Relaxed structures: P-3m1 Hf2N2S(01-11) on R-3m CaCN2(01-12)

3 cells of Hf2N2S(01-11) on 4 of CaCN2(01-12), with [1-101] along [4-1-3-1]; the film is strained by +3.3% and +0.4% in the plane and −1.3% along its normal. The learned potential PET-MAD placed the film on the substrate, for up to three pairs of terminations. DFT then relaxed up to 6 Å on each side of the interface, with the rest of the substrate held and the rest of the film rigid, and the same atoms of each slab alone.

The interface (28 C, 28 Ca, 48 Hf, 104 N and 24 S atoms), relaxed in r2SCAN+rVV10:
232
Lattice="7.3338 5.3789 0 -7.3338 5.3789 0 0 0 56" pbc="T T F"
N -1.832 1.681 7.589
N 1.835 1.681 7.589
N -1.832 7.06 7.589
N 1.835 7.06 7.589
Ca -3.664 3.148 8.03
Ca 0.003 3.148 8.03
Ca 3.67 3.148 8.03
C -5.498 5.9 7.953
C -1.831 5.9 7.953
C 1.836 5.9 7.953
C 5.503 5.9 7.953
Ca 0.003 8.527 8.03
N -5.497 4.724 8.343
N -1.83 4.724 8.343
N 1.837 4.724 8.343
N 5.503 4.724 8.343
N -3.667 2.965 10.431
N 0 2.965 10.431
N 3.667 2.966 10.431
N 0 8.344 10.431
C 0 1.831 10.891
Ca -5.499 4.524 10.85
Ca -1.832 4.524 10.85
Ca 1.835 4.524 10.85
Ca 5.502 4.524 10.85
C -3.667 7.209 10.891
C 0 7.209 10.891
C 3.667 7.209 10.891
N 0.001 0.696 11.353
N -3.666 6.075 11.353
N 0.001 6.075 11.353
N 3.667 6.075 11.353
N -5.5 4.2 13.311
N -1.833 4.2 13.311
N 1.833 4.2 13.311
N 5.5 4.2 13.311
Ca 0 0.379 13.795
C -1.833 3.069 13.795
C 1.833 3.069 13.795
Ca -3.667 5.758 13.795
Ca 0 5.758 13.795
Ca 3.667 5.758 13.795
C -1.834 8.448 13.795
C 1.833 8.448 13.795
N -1.833 1.938 14.279
N 1.833 1.938 14.279
N -1.834 7.317 14.279
N 1.833 7.317 14.279
N 0 0.071 16.23
N -3.667 5.449 16.23
N 0 5.449 16.23
N 3.667 5.449 16.23
Ca -1.834 1.629 16.714
Ca 1.833 1.629 16.714
C -3.667 4.319 16.714
C 0 4.319 16.714
C 3.667 4.319 16.714
Ca -1.834 7.008 16.714
Ca 1.833 7.008 16.714
C 0 9.697 16.714
N -3.667 3.188 17.198
N 0 3.188 17.198
N 3.667 3.188 17.198
N 0 8.567 17.198
N -5.5 6.699 19.149
N -1.833 6.699 19.149
N 1.833 6.699 19.149
N 5.5 6.699 19.149
Ca -3.667 2.879 19.634
Ca 0 2.879 19.634
Ca 3.667 2.879 19.634
C -5.5 5.568 19.634
C -1.834 5.568 19.634
C 1.833 5.569 19.634
C 5.5 5.569 19.634
Ca 0 8.258 19.634
N -5.5 4.438 20.118
N -1.834 4.438 20.118
N 1.833 4.438 20.118
N 5.5 4.438 20.118
N -0.05 2.56 22.041
N -3.659 7.995 21.971
N 0.056 7.99 22.048
N 3.654 7.906 22.162
C -3.636 6.836 22.37
C 0.095 6.821 22.424
C -0.132 1.431 22.513
Ca -5.514 4.236 22.528
Ca -1.82 4.162 22.531
Ca 1.846 4.025 22.567
Ca 5.479 4.036 22.577
C 3.655 6.777 22.65
N -3.614 5.694 22.795
N 0.121 5.666 22.831
N -0.2 0.311 23.009
N 3.656 5.651 23.16
N 1.851 2.22 24.686
N -1.805 7.736 24.828
N -5.438 4.507 24.922
N -1.814 4.403 25.006
Ca 0.002 6.063 25.244
C 1.812 3.286 25.269
Ca -3.646 6.086 25.256
Ca 0.005 0.667 25.429
C 1.859 8.76 25.383
C -1.895 3.308 25.538
C -1.868 8.772 25.468
Ca 3.574 5.994 25.631
N 1.754 4.401 25.807
N 1.798 7.622 25.849
N -1.968 2.201 26.079
N 5.402 4.467 26.083
N 0.427 2.293 27.527
N 0.123 5.995 27.551
N 0.417 9.656 27.566
S -3.662 7.644 28.007
Hf 1.117 4.19 28.092
S -3.703 4.296 28.131
Hf 1.126 7.78 28.132
S 3.546 5.982 28.335
Hf -1.522 2.357 28.36
Hf -6.073 5.975 28.361
Hf -1.521 9.605 28.362
Hf -1.643 5.987 28.63
N -0.74 0.607 29.239
N -0.766 4.112 29.164
N -0.769 7.85 29.195
N 1.778 4.172 30.138
N 1.783 7.779 30.17
N -5.496 5.99 30.327
Hf 2.666 2.437 30.931
Hf -4.657 4.154 30.921
Hf 2.654 5.973 30.893
S -2.469 2.41 31.056
S 4.847 4.177 31.051
S -2.392 5.983 31.1
Hf -0.199 0.606 31.24
Hf -0.178 4.173 31.171
Hf -0.17 7.784 31.19
N 0.681 2.413 31.89
N 0.687 5.97 31.867
N 0.68 9.559 31.886
N 3.166 2.401 32.97
N -4.168 4.194 32.97
N 3.166 5.987 32.97
Hf 4.04 4.188 33.677
Hf -3.294 5.981 33.677
Hf 4.04 7.774 33.677
S -1.052 4.186 33.798
S 6.282 5.979 33.798
S -1.052 7.772 33.798
Hf 1.187 2.394 33.919
Hf 1.187 5.98 33.919
Hf 1.187 9.566 33.919
N 2.061 4.18 34.627
N -5.272 5.973 34.627
N 2.061 7.766 34.627
N -2.778 2.401 35.717
N 4.556 4.194 35.717
N -2.778 5.987 35.717
Hf -1.903 4.188 36.424
Hf 5.431 5.981 36.424
Hf -1.903 7.774 36.424
S 0.339 2.393 36.545
S 0.339 5.979 36.545
S 0.339 9.565 36.545
Hf 2.577 4.187 36.666
Hf -4.756 5.98 36.666
Hf 2.577 7.773 36.666
N -3.882 4.18 37.373
N 3.452 5.973 37.373
N -3.882 7.766 37.373
N -1.387 4.194 38.464
N 5.946 5.987 38.464
N -1.387 7.78 38.464
Hf -0.513 2.395 39.171
Hf -0.513 5.981 39.171
Hf -0.513 9.567 39.171
S 1.729 4.186 39.292
S -5.605 5.979 39.292
S 1.729 7.772 39.292
Hf -3.366 4.187 39.413
Hf 3.968 5.98 39.413
Hf -3.366 7.773 39.413
N -2.492 2.387 40.12
N 4.842 4.181 40.12
N -2.492 5.973 40.12
N 0.003 2.401 41.211
N 0.003 5.987 41.211
N 0.003 9.573 41.211
Hf 0.877 4.188 41.918
Hf -6.456 5.981 41.918
Hf 0.877 7.774 41.918
S 3.119 2.393 42.038
S -4.215 4.186 42.038
S 3.119 5.979 42.038
Hf -1.976 2.394 42.16
Hf 5.358 4.187 42.16
Hf -1.976 5.98 42.16
N -1.101 4.18 42.867
N 6.232 5.973 42.867
N -1.101 7.766 42.867
N 1.369 4.187 43.954
N -5.964 5.98 43.954
N 1.369 7.773 43.954
Hf 2.237 2.395 44.59
Hf -5.097 4.188 44.59
Hf 2.237 5.981 44.59
S -2.791 2.391 44.743
S 4.543 4.184 44.743
S -2.791 5.977 44.743
Hf -0.606 0.6 44.961
Hf -0.606 4.186 44.961
Hf -0.606 7.772 44.961
N 0.298 2.394 45.662
N 0.298 5.98 45.662
N 0.298 9.566 45.662
N 2.875 2.391 46.55
N -4.459 4.184 46.55
N 2.875 5.977 46.55
Hf 3.739 4.184 47.272
Hf -3.595 5.977 47.272
Hf 3.739 7.77 47.272
Hf 1.069 2.393 47.636
Hf 1.069 5.979 47.636
Hf 1.069 9.565 47.636
S -1.571 4.187 47.666
S 5.763 5.98 47.666
S -1.571 7.773 47.666
N 1.906 4.184 48.293
N -5.428 5.977 48.293
N 1.906 7.77 48.293

The strained slab of P-3m1 Hf2N2S(01-11) alone (48 Hf, 48 N and 24 S atoms), relaxed in r2SCAN+rVV10:
120
Lattice="7.3338 5.3789 0 -7.3338 5.3789 0 0 0 34.56" pbc="T T F"
N 0.189 2.361 6.904
N 0.189 5.946 6.904
N 0.189 9.532 6.904
S -3.662 4.153 7.503
S 3.669 5.947 7.506
S -3.663 7.739 7.505
Hf 1.015 4.153 7.558
Hf -6.321 5.946 7.558
Hf 1.014 7.739 7.558
Hf -1.645 2.362 7.915
Hf -1.645 5.946 7.914
Hf -1.646 9.532 7.915
N -0.784 4.154 8.634
N 6.549 5.947 8.633
N -0.785 7.739 8.634
N 1.793 4.153 9.535
N -5.542 5.946 9.534
N 1.792 7.739 9.535
Hf 2.68 2.36 10.245
Hf -4.654 4.154 10.245
Hf 2.68 5.947 10.245
S -2.454 2.361 10.457
S 4.88 4.154 10.457
S -2.455 5.947 10.457
Hf -0.159 0.567 10.6
Hf -0.158 4.153 10.6
Hf -0.158 7.739 10.6
N 0.709 2.359 11.247
N 0.709 5.946 11.247
N 0.709 9.532 11.247
N 3.181 2.365 12.333
N -4.153 4.158 12.333
N 3.181 5.951 12.333
Hf 4.056 4.152 13.04
Hf -3.278 5.945 13.04
Hf 4.055 7.738 13.04
S -1.037 4.15 13.161
S 6.297 5.943 13.161
S -1.037 7.736 13.161
Hf 1.202 2.358 13.282
Hf 1.202 5.944 13.282
Hf 1.202 9.53 13.282
N 2.077 4.144 13.989
N -5.257 5.937 13.989
N 2.077 7.73 13.989
N -2.763 2.365 15.08
N 4.571 4.158 15.08
N -2.763 5.951 15.08
Hf -1.888 4.152 15.787
Hf 5.446 5.945 15.787
Hf -1.888 7.738 15.787
S 0.354 2.357 15.907
S 0.354 5.943 15.907
S 0.354 9.529 15.907
Hf 2.593 4.151 16.029
Hf -4.741 5.944 16.029
Hf 2.593 7.737 16.029
N -3.867 4.144 16.736
N 3.467 5.937 16.736
N -3.867 7.73 16.736
N -1.372 4.158 17.827
N 5.962 5.951 17.827
N -1.372 7.744 17.827
Hf -0.498 2.359 18.533
Hf -0.498 5.945 18.533
Hf -0.498 9.531 18.533
S 1.744 4.15 18.654
S -5.59 5.943 18.654
S 1.744 7.736 18.654
Hf -3.351 4.151 18.776
Hf 3.983 5.944 18.776
Hf -3.351 7.737 18.776
N -2.477 2.351 19.483
N 4.857 4.144 19.483
N -2.477 5.937 19.483
N 0.018 2.365 20.573
N 0.018 5.951 20.573
N 0.018 9.537 20.573
Hf 0.893 4.152 21.28
Hf -6.441 5.945 21.28
Hf 0.893 7.738 21.28
S 3.134 2.357 21.401
S -4.199 4.15 21.401
S 3.134 5.943 21.401
Hf -1.96 2.358 21.523
Hf 5.373 4.151 21.523
Hf -1.96 5.944 21.523
N -1.086 4.144 22.23
N 6.248 5.937 22.23
N -1.086 7.73 22.23
N 1.385 4.151 23.317
N -5.949 5.944 23.317
N 1.385 7.737 23.317
Hf 2.252 2.359 23.953
Hf -5.082 4.152 23.953
Hf 2.252 5.945 23.953
S -2.776 2.355 24.106
S 4.558 4.148 24.106
S -2.776 5.941 24.106
Hf -0.59 0.564 24.324
Hf -0.59 4.15 24.324
Hf -0.59 7.736 24.324
N 0.313 2.358 25.025
N 0.313 5.944 25.025
N 0.313 9.53 25.025
N 2.89 2.355 25.913
N -4.443 4.148 25.913
N 2.89 5.941 25.913
Hf 3.754 4.148 26.635
Hf -3.58 5.941 26.635
Hf 3.754 7.734 26.635
Hf 1.085 2.357 26.999
S -1.556 4.151 27.029
Hf 1.085 5.943 26.999
S 5.778 5.944 27.029
S -1.556 7.737 27.029
Hf 1.085 9.528 26.999
N 1.921 4.148 27.655
N -5.413 5.941 27.655
N 1.921 7.734 27.655
